Relaxed structures: P63/mmc MoTe2(0001) on Fm-3m Rb2S(111)

7 cells of MoTe2(0001) on 3 of Rb2S(111), with [5-4-10] along [1-21]; the film is strained by +0.7% and +0.7% in the plane and −0.4% along its normal. The learned potential PET-MAD placed the film on the substrate, for up to three pairs of terminations. DFT then relaxed up to 6 Å on each side of the interface, with the rest of the substrate held and the rest of the film rigid, and the same atoms of each slab alone.

The interface (28 Mo, 30 Rb, 15 S and 56 Te atoms), relaxed in r2SCAN+rVV10:
129
Lattice="0 9.4512 0 -8.185 -4.7256 0 0 0 61.44" pbc="T T F"
Rb -5.457 -3.144 6.596
Rb -2.728 1.581 6.596
Rb 0 6.307 6.596
S -8.183 -1.562 7.761
S -2.727 -1.562 7.761
S -5.455 3.163 7.761
Rb -8.183 -4.721 8.919
Rb -5.455 0.004 8.919
Rb -2.727 4.73 8.919
Rb -2.728 -1.575 11.141
Rb -5.457 3.15 11.141
Rb 0 3.15 11.141
S -5.457 0 12.255
S 0 0 12.255
S -2.728 4.726 12.255
Rb -5.457 -3.15 13.369
Rb -2.728 1.575 13.369
Rb 0 6.301 13.369
Rb -5.457 0 15.597
Rb 0 0 15.597
Rb -2.728 4.726 15.597
S -5.457 -3.15 16.711
S -2.728 1.575 16.711
S 0 6.301 16.711
Rb -2.728 -1.575 17.824
Rb -5.457 3.15 17.824
Rb 0 3.15 17.824
Rb -5.457 -3.15 20.052
Rb -2.728 1.575 20.052
Rb 0 6.301 20.052
S -2.728 -1.575 21.166
S -5.457 3.15 21.166
S 0 3.15 21.166
Rb -5.452 -0.001 22.306
Rb 0.001 0.003 22.292
Rb -2.727 4.726 22.301
Rb -2.708 -1.551 24.543
Rb -5.442 3.144 24.538
Rb -0.002 3.176 24.539
S -5.442 0.029 25.634
S -0.001 0.009 25.603
S -2.702 4.737 25.623
Rb -5.46 -3.153 26.628
Rb -8.163 1.605 26.823
Rb -2.697 1.608 26.841
Te -5.264 -2.942 30.208
Te -7.609 -0.25 30.165
Te -4.102 0.429 30.171
Te -0.588 1.106 30.161
Te -6.433 3.13 30.155
Te -2.928 3.808 30.159
Te -1.763 7.188 30.166
Mo -6.05 1.104 31.945
Mo -1.374 5.155 31.946
Mo -0.196 8.534 31.943
Mo -7.229 -2.269 31.956
Mo -3.7 -1.586 31.959
Mo -2.537 1.782 31.953
Mo -4.873 4.466 31.953
Te -5.267 -2.946 33.734
Te -7.61 -0.24 33.735
Te -4.101 0.439 33.738
Te -0.593 1.102 33.738
Te -6.439 3.129 33.733
Te -2.924 3.807 33.738
Te -1.752 7.184 33.734
Te -7.207 -2.267 37.223
Te -3.7 -1.592 37.223
Te -6.038 1.108 37.223
Te -2.53 1.783 37.223
Te -4.869 4.484 37.223
Te -1.361 5.159 37.223
Te -0.192 8.534 37.223
Mo -5.259 -2.942 39.011
Mo -7.597 -0.242 39.011
Mo -4.089 0.433 39.011
Mo -0.582 1.108 39.011
Mo -6.428 3.134 39.011
Mo -2.92 3.809 39.011
Mo -1.751 7.184 39.011
Te -7.207 -2.267 40.798
Te -3.7 -1.592 40.798
Te -6.038 1.108 40.798
Te -2.53 1.783 40.798
Te -4.869 4.484 40.798
Te -1.361 5.159 40.798
Te -0.192 8.534 40.798
Te -5.259 -2.942 44.311
Te -7.597 -0.242 44.311
Te -4.089 0.433 44.311
Te -0.582 1.108 44.311
Te -6.428 3.134 44.311
Te -2.92 3.809 44.311
Te -1.751 7.184 44.311
Mo -7.207 -2.267 46.099
Mo -3.7 -1.592 46.099
Mo -6.038 1.108 46.099
Mo -2.53 1.783 46.099
Mo -4.869 4.484 46.099
Mo -1.361 5.159 46.099
Mo -0.192 8.534 46.099
Te -5.259 -2.942 47.886
Te -7.597 -0.242 47.886
Te -4.089 0.433 47.886
Te -0.582 1.108 47.886
Te -6.428 3.134 47.886
Te -2.92 3.809 47.886
Te -1.751 7.184 47.886
Te -7.207 -2.261 51.294
Te -3.7 -1.586 51.294
Te -6.038 1.115 51.294
Te -2.53 1.79 51.294
Te -4.869 4.49 51.294
Te -1.361 5.165 51.294
Te -0.192 8.54 51.294
Mo -5.262 -2.936 53.077
Mo -7.6 -0.235 53.077
Mo -4.092 0.44 53.077
Mo -0.585 1.115 53.077
Mo -6.431 3.14 53.077
Mo -2.923 3.815 53.077
Mo -1.754 7.191 53.077
Te -7.21 -2.263 54.858
Te -3.702 -1.588 54.858
Te -6.04 1.112 54.858
Te -2.532 1.788 54.858
Te -4.871 4.488 54.858
Te -1.363 5.163 54.858
Te -0.194 8.538 54.858

The strained slab of P63/mmc MoTe2(0001) alone (28 Mo and 56 Te atoms), relaxed in r2SCAN+rVV10:
84
Lattice="0 9.4512 0 -8.185 -4.7256 0 0 0 38.4" pbc="T T F"
Te -5.263 -2.943 6.865
Te -7.601 -0.244 6.864
Te -4.093 0.431 6.864
Te -0.586 1.106 6.865
Te -6.431 3.132 6.864
Te -2.925 3.807 6.865
Te -1.755 7.183 6.864
Mo -7.215 -2.267 8.645
Mo -3.706 -1.592 8.645
Mo -6.045 1.108 8.644
Mo -2.537 1.784 8.645
Mo -4.876 4.484 8.645
Mo -1.368 5.159 8.645
Mo -0.198 8.534 8.645
Te -5.264 -2.943 10.43
Te -7.603 -0.242 10.429
Te -4.095 0.432 10.43
Te -0.587 1.107 10.43
Te -6.433 3.132 10.43
Te -2.926 3.808 10.43
Te -1.756 7.183 10.43
Te -7.21 -2.263 13.901
Te -3.702 -1.588 13.901
Te -6.041 1.112 13.901
Te -2.533 1.787 13.901
Te -4.872 4.488 13.901
Te -1.364 5.163 13.901
Te -0.194 8.538 13.901
Mo -5.261 -2.938 15.688
Mo -7.6 -0.238 15.688
Mo -4.092 0.437 15.688
Mo -0.584 1.112 15.688
Mo -6.431 3.138 15.688
Mo -2.923 3.813 15.688
Mo -1.753 7.188 15.688
Te -7.21 -2.263 17.476
Te -3.702 -1.588 17.476
Te -6.041 1.112 17.476
Te -2.533 1.787 17.476
Te -4.872 4.488 17.476
Te -1.364 5.163 17.476
Te -0.194 8.538 17.476
Te -5.261 -2.938 20.989
Te -7.6 -0.238 20.989
Te -4.092 0.437 20.989
Te -0.584 1.112 20.989
Te -6.431 3.138 20.989
Te -2.923 3.813 20.989
Te -1.753 7.188 20.989
Mo -7.21 -2.263 22.776
Mo -3.702 -1.588 22.776
Mo -6.041 1.112 22.776
Mo -2.533 1.787 22.776
Mo -4.872 4.488 22.776
Mo -1.364 5.163 22.776
Mo -0.194 8.538 22.776
Te -5.261 -2.938 24.564
Te -7.6 -0.238 24.564
Te -4.092 0.437 24.564
Te -0.584 1.112 24.564
Te -6.431 3.138 24.564
Te -2.923 3.813 24.564
Te -1.753 7.188 24.564
Te -7.21 -2.257 27.972
Te -3.702 -1.582 27.972
Te -6.041 1.119 27.972
Te -2.533 1.794 27.972
Te -4.871 4.494 27.972
Te -1.363 5.169 27.972
Te -0.194 8.545 27.972
Mo -5.264 -2.932 29.755
Mo -7.603 -0.231 29.755
Mo -4.095 0.444 29.755
Mo -0.587 1.119 29.755
Mo -6.434 3.144 29.755
Mo -2.926 3.819 29.755
Mo -1.756 7.195 29.755
Te -7.212 -2.259 31.536
Te -3.704 -1.584 31.536
Te -6.043 1.117 31.536
Te -2.535 1.792 31.536
Te -4.874 4.492 31.536
Te -1.366 5.167 31.536
Te -0.197 8.543 31.536
